Relaxed surfaces of BTi2NAu2 (P-3m1)

Miller indices refer to the conventional cell with roughly a = 3.0 Å, c = 19.4 Å. A slab's termination, or an adsorbate's site, needn't be the most stable one. Unless it was free, the lattice is the bulk crystal's, which may come from another functional.

A (0001) slab with F added as an adsorbate (Au12B6FN6Ti12), relaxed in r2SCAN with the first 30 atoms held:
37
Lattice="0 5.2474 0 -4.5443 2.6237 0 0 0 31.4746" pbc="T T F"
Au -1.515 0.875 6.123
Au -3.03 3.498 6.123
Au 0 3.498 6.123
Au 0 0 8.435
Au -1.515 2.624 8.435
Au -3.03 5.247 8.435
Ti -3.03 1.749 10.558
Ti 0 1.749 10.558
Ti -1.515 4.373 10.558
N -1.515 0.875 11.591
N -3.03 3.498 11.591
N 0 3.498 11.591
Ti 0 0 12.87
Ti -1.515 2.624 12.87
Ti -3.03 5.247 12.87
B -1.515 0.875 14.501
B -3.03 1.749 14.474
B 0 1.749 14.474
B -3.03 3.498 14.501
B 0 3.498 14.501
B -1.515 4.373 14.474
Ti 0 0 16.104
Ti -1.515 2.624 16.104
Ti -3.03 5.247 16.104
N -3.03 1.749 17.383
N 0 1.749 17.383
N -1.515 4.373 17.383
Ti -1.515 0.875 18.417
Ti -3.03 3.498 18.417
Ti 0 3.498 18.417
Au -0.01 0.006 20.54
Au -1.515 2.614 20.54
Au -3.021 5.253 20.54
Au -3.266 1.886 22.867
Au -1.515 4.098 22.868
Au -4.306 4.51 22.868
F -1.512 0.873 24.067

A (0001) slab with F added as an adsorbate (Au12B6FN6Ti12), relaxed in r2SCAN with the first 30 atoms held:
37
Lattice="0 5.2474 0 -4.5443 2.6237 0 0 0 31.4746" pbc="T T F"
Au -1.515 0.875 6.123
Au -3.03 3.498 6.123
Au 0 3.498 6.123
Au 0 0 8.435
Au -1.515 2.624 8.435
Au -3.03 5.247 8.435
Ti -3.03 1.749 10.558
Ti 0 1.749 10.558
Ti -1.515 4.373 10.558
N -1.515 0.875 11.591
N -3.03 3.498 11.591
N 0 3.498 11.591
Ti 0 0 12.87
Ti -1.515 2.624 12.87
Ti -3.03 5.247 12.87
B -1.515 0.875 14.501
B -3.03 1.749 14.474
B 0 1.749 14.474
B -3.03 3.498 14.501
B 0 3.498 14.501
B -1.515 4.373 14.474
Ti 0 0 16.104
Ti -1.515 2.624 16.104
Ti -3.03 5.247 16.104
N -3.03 1.749 17.383
N 0 1.749 17.383
N -1.515 4.373 17.383
Ti -1.515 0.875 18.417
Ti -3.03 3.498 18.417
Ti 0 3.498 18.417
Au -1.515 2.624 20.522
Au -3.03 5.247 20.522
Au 0 0 20.566
Au -2.824 1.631 22.872
Au 0 1.986 22.872
Au -1.72 4.254 22.872
F 0 0 24.171

A (0001) slab with F added as an adsorbate (Au12B6FN6Ti12), relaxed in r2SCAN with the first 30 atoms held:
37
Lattice="0 5.2474 0 -4.5443 2.6237 0 0 0 31.4746" pbc="T T F"
Au -1.515 0.875 6.123
Au -3.03 3.498 6.123
Au 0 3.498 6.123
Au 0 0 8.435
Au -1.515 2.624 8.435
Au -3.03 5.247 8.435
Ti -3.03 1.749 10.558
Ti 0 1.749 10.558
Ti -1.515 4.373 10.558
N -1.515 0.875 11.591
N -3.03 3.498 11.591
N 0 3.498 11.591
Ti 0 0 12.87
Ti -1.515 2.624 12.87
Ti -3.03 5.247 12.87
B -1.515 0.875 14.501
B -3.03 1.749 14.474
B 0 1.749 14.474
B -3.03 3.498 14.501
B 0 3.498 14.501
B -1.515 4.373 14.474
Ti 0 0 16.104
Ti -1.515 2.624 16.104
Ti -3.03 5.247 16.104
N -3.03 1.749 17.383
N 0 1.749 17.383
N -1.515 4.373 17.383
Ti -1.515 0.875 18.417
Ti -3.03 3.498 18.417
Ti 0 3.498 18.417
Au 0 0.023 20.54
Au -1.495 2.612 20.54
Au -3.05 5.236 20.54
Au -3.03 1.749 22.833
Au 0 1.749 22.848
Au -1.515 4.373 22.833
F 0 1.749 24.869
